Relaxed point defects in AsPB2 (Pna21)

Each is one defect in a periodic cell, named by the atoms that it adds and removes. Nearby atoms may have rearranged, and its site needn't be the most stable one. Unless it was free, the lattice is the bulk crystal's, which may come from another functional.

One interstitial H atom (As16B32HP16, charge +1), loosely relaxed in r2SCAN+rVV10:
65
Lattice="-5.6627 -6.5432 5.4258 5.6627 -6.5432 5.4258 -5.6627 6.5432 5.4258" pbc="T T T"
B 0.54 -2.385 2.071
P -0.437 -0.809 2.701
B -3.195 -2.506 4.653
B -0.408 -0.755 4.675
B -3.345 -5.66 4.784
B 2.314 -5.667 4.785
B -0.509 -4.137 4.786
B -3.345 0.881 4.787
As -5.164 -2.483 5.148
P -5.192 -5.736 5.416
P 0.468 -5.705 5.42
P -2.358 -4.091 5.415
P 3.275 -4.086 5.414
As 0.501 -2.447 5.422
As -2.328 -0.804 5.425
P -5.195 0.819 5.413
P -2.369 2.461 5.413
As -5.161 4.088 5.422
H -5.177 -1.742 6.596
B -5.223 -5.774 7.388
B 0.438 -5.759 7.386
B -2.392 -4.03 7.39
B 3.253 -4.023 7.387
B -5.231 0.766 7.398
B -2.409 2.52 7.386
B 0.542 -8.923 7.497
B -2.305 -7.409 7.496
B 3.378 -7.403 7.495
B 0.538 -2.385 7.498
B -2.288 -0.866 7.503
B -5.107 -2.385 7.692
P -3.274 -8.986 8.126
P 2.411 -8.984 8.101
P -0.451 -7.334 8.085
As -3.306 -5.717 8.139
As 2.355 -5.722 8.137
As -6.158 -4.093 8.128
As -0.471 -4.075 8.138
P -0.435 -0.81 8.125
As -3.307 0.82 8.136
As -6.134 2.469 8.136
P -3.23 -2.447 8.157
P -6.128 -0.772 8.2
B -0.431 -7.273 10.047
B -3.244 -9.046 10.1
B -8.906 -2.505 10.101
B -3.228 -2.506 10.126
B -0.407 -0.763 10.099
B -0.548 -10.739 10.21
B -3.341 -5.663 10.215
B -6.175 -4.137 10.216
B -0.513 -4.147 10.214
B -6.082 -0.74 10.152
P -5.194 -5.72 10.839
P -2.359 -4.092 10.844
As -2.323 -0.805 10.849
As -2.328 -7.36 10.85
As -5.158 -2.448 10.852
As -8.007 -0.81 10.854
B -5.22 -5.778 12.812
B -2.389 -4.031 12.813
B -2.289 -7.417 12.933
As -6.145 -4.087 13.541
P -3.276 -8.988 13.555
As -3.303 -5.718 13.56

One interstitial H atom (As40B80HP40, charge -1), loosely relaxed in r2SCAN+rVV10:
161
Lattice="0 13.0864 0 5.6627 6.5432 -10.8516 -11.3254 6.5432 -5.4258" pbc="T T T"
B -5.244 13.845 -14.297
B -2.447 15.639 -14.283
B -5.243 20.388 -14.303
B -2.413 22.134 -14.301
B -2.362 12.15 -14.178
B -5.16 17.247 -14.192
B -2.313 18.752 -14.192
B -5.164 23.762 -14.192
P -3.326 10.605 -13.561
P -0.503 12.233 -13.574
P -6.124 12.264 -13.569
As -3.321 13.896 -13.558
As -6.152 15.546 -13.562
As -0.518 15.591 -13.554
P -3.318 17.2 -13.562
P -6.13 18.814 -13.566
P -0.453 18.811 -13.57
As -3.316 20.44 -13.561
As -6.159 22.081 -13.559
As -0.481 22.094 -13.563
B -3.262 10.57 -11.585
B 2.409 10.581 -11.588
B -6.087 12.326 -11.589
B -0.42 12.334 -11.599
B -3.26 17.121 -11.587
B 2.411 17.112 -11.586
B -6.088 18.868 -11.587
B -0.422 18.868 -11.589
B -0.523 8.941 -11.483
B -3.356 13.964 -11.48
B 2.346 13.964 -11.476
B -6.187 15.479 -11.483
B -0.517 15.48 -11.483
B -3.354 20.506 -11.48
B 2.307 20.508 -11.48
B -6.187 22.022 -11.48
P -2.378 8.993 -10.855
P 3.283 8.997 -10.856
As 0.482 10.635 -10.852
As -2.344 12.274 -10.851
P -5.207 13.906 -10.855
P 0.472 13.909 -10.867
P -8.04 15.537 -10.855
P -2.374 15.538 -10.857
P -5.208 20.449 -10.855
P 0.451 20.451 -10.856
P -8.042 22.079 -10.856
As -5.18 10.629 -10.847
As -8.009 12.272 -10.846
As 3.321 12.279 -10.844
P 3.293 15.532 -10.846
As -5.18 17.169 -10.847
As 0.486 17.168 -10.849
As -8.012 18.816 -10.848
As -2.346 18.816 -10.847
As 3.314 18.816 -10.847
B 0.419 7.303 -8.873
B -8.066 9.051 -8.879
B -2.407 9.052 -8.876
B 3.25 9.054 -8.875
B -5.237 13.846 -8.874
B 0.418 13.846 -8.883
B -8.067 15.596 -8.875
B -2.408 15.599 -8.876
B 3.251 15.597 -8.871
B -5.235 20.387 -8.876
B 3.348 5.666 -8.767
B -5.138 10.693 -8.772
B 0.522 10.693 -8.771
B -7.968 12.205 -8.765
B -2.309 12.204 -8.769
B 3.349 12.209 -8.765
B -5.139 17.233 -8.773
B 0.522 17.235 -8.767
B -7.972 18.748 -8.772
B -2.307 18.75 -8.768
As -6.148 9.009 -8.151
P -6.121 18.802 -8.156
As -3.309 7.354 -8.134
As 2.343 7.357 -8.134
As -0.485 9.005 -8.134
P -8.94 10.629 -8.142
P -3.285 10.634 -8.14
P 2.375 10.637 -8.142
P -6.114 12.267 -8.142
P -0.455 12.268 -8.144
As -8.976 13.898 -8.134
As -3.312 13.899 -8.135
As 2.338 13.899 -8.137
As -6.144 15.544 -8.136
As -0.484 15.543 -8.137
P -8.945 17.177 -8.144
P -3.285 17.179 -8.14
P 2.375 17.178 -8.141
P -0.455 18.807 -8.139
As -8.973 20.441 -8.129
B 2.407 4.031 -6.162
B -0.426 5.781 -6.157
B -8.915 10.568 -6.161
B -3.249 10.57 -6.158
B 2.406 10.574 -6.163
B -6.081 12.325 -6.16
B -0.421 12.326 -6.162
B -8.918 17.114 -6.167
B -3.25 17.121 -6.159
B -6.09 18.863 -6.192
B -3.345 7.415 -6.052
B 2.308 7.42 -6.053
B -6.185 8.949 -6.089
B -0.526 8.938 -6.051
B -9.012 13.96 -6.053
B -3.351 13.963 -6.052
B 2.307 13.963 -6.057
B -6.182 15.483 -6.055
B -0.521 15.48 -6.054
B -9.014 7.417 -6.045
P -5.21 7.368 -5.494
As 0.487 4.084 -5.418
As -2.344 5.732 -5.402
P -10.871 7.363 -5.427
P 0.454 7.363 -5.427
P -8.033 8.993 -5.415
P -2.377 8.986 -5.414
As -10.842 10.628 -5.42
As -5.174 10.626 -5.424
As 0.486 10.628 -5.419
As -8.007 12.268 -5.421
As -2.344 12.27 -5.419
P -10.87 13.905 -5.433
P -5.208 13.908 -5.43
P 0.456 13.907 -5.428
P -8.039 15.537 -5.431
P -2.375 15.539 -5.427
As -10.843 17.166 -5.422
As -5.176 17.178 -5.426
As -8.012 18.804 -5.413
H -6.914 7.358 -4.214
B -5.792 7.315 -3.682
B 0.428 7.301 -3.445
B -2.394 9.033 -3.429
B -5.243 13.85 -3.449
B 0.428 13.845 -3.445
B -2.405 15.6 -3.445
B 0.541 4.145 -3.338
B -5.134 4.155 -3.346
B -2.284 5.674 -3.319
B -5.132 10.698 -3.344
B 0.535 10.691 -3.341
B -2.307 12.202 -3.337
As -0.478 2.46 -2.707
P -3.276 4.104 -2.717
P -0.441 5.713 -2.715
As -3.315 7.342 -2.688
As -0.481 9.006 -2.71
P -3.277 10.622 -2.716
P -0.449 12.263 -2.716
As -3.315 13.899 -2.709
B -0.419 5.778 -0.737
B -0.423 12.325 -0.734
B -0.524 2.393 -0.627
B -0.52 8.938 -0.631
